Relaxed structures from a DFT study of one Si atom on free-standing graphene with a six-atom hole (one ring) whose 6 rim atoms are replaced by N

They can include metastable forms, forms that only their symmetry keeps from distorting, and reference structures, such as a clean host or a free molecule. Many lattices were held, and may come from another functional. Learned potentials proposed many of the starting structures, and made any amorphous part.

A sheet (60 C, 6 N and 1 Si atoms), relaxed in r2SCAN+rVV10:
67
Lattice="14.7365 0 0 -7.3683 12.7622 0 0 0 14" pbc="T T F"
C 3.625 0.723 0.021
C 6.149 0.693 0.018
C 8.641 0.69 0.018
C 11.159 0.709 0.021
Si -0.52 0.912 0.028
N 2.464 1.389 0.022
C 4.903 1.394 0.019
C 7.393 1.396 0.018
C 9.902 1.39 0.019
N 12.377 1.443 0.022
C 2.446 2.745 0.021
N -0.073 2.759 0.022
C 4.905 2.81 0.019
C 7.378 2.82 0.018
C 9.846 2.824 0.018
C 12.285 2.841 0.019
C 1.176 3.449 0.02
C -1.238 3.54 0.019
C 3.669 3.508 0.019
C 6.147 3.524 0.018
C 8.614 3.528 0.018
C 11.061 3.542 0.019
C 1.212 4.88 0.019
C 3.679 4.931 0.018
C 6.145 4.949 0.018
C -1.232 4.95 0.018
C 8.601 4.955 0.018
C 11.053 4.966 0.018
C -0.002 5.644 0.018
C 2.449 5.622 0.018
C -2.461 5.67 0.018
C 4.914 5.656 0.018
C 7.372 5.661 0.018
C 9.823 5.675 0.018
C -2.459 7.091 0.018
C 0.005 7.064 0.017
C 2.461 7.057 0.018
C 4.92 7.078 0.019
C 7.372 7.092 0.019
C 9.821 7.097 0.019
C -3.69 7.803 0.019
C -1.224 7.788 0.017
C 1.236 7.78 0.018
C 3.691 7.781 0.019
C 6.149 7.804 0.02
C 8.591 7.816 0.02
C -3.698 9.229 0.019
C -1.221 9.206 0.017
C 1.241 9.2 0.018
C 3.708 9.213 0.02
C 6.21 9.24 0.022
C 8.54 9.25 0.022
C -2.46 9.921 0.019
C 0.01 9.912 0.017
C 2.48 9.918 0.019
N 7.37 9.911 0.023
C -4.913 9.99 0.022
C 4.928 9.983 0.022
N -4.899 11.334 0.023
C -2.466 11.337 0.019
C 0.012 11.334 0.018
C 2.493 11.339 0.019
N 4.929 11.324 0.023
C -3.739 12.001 0.021
C -1.222 12.038 0.018
C 1.256 12.04 0.018
C 3.766 12.014 0.021
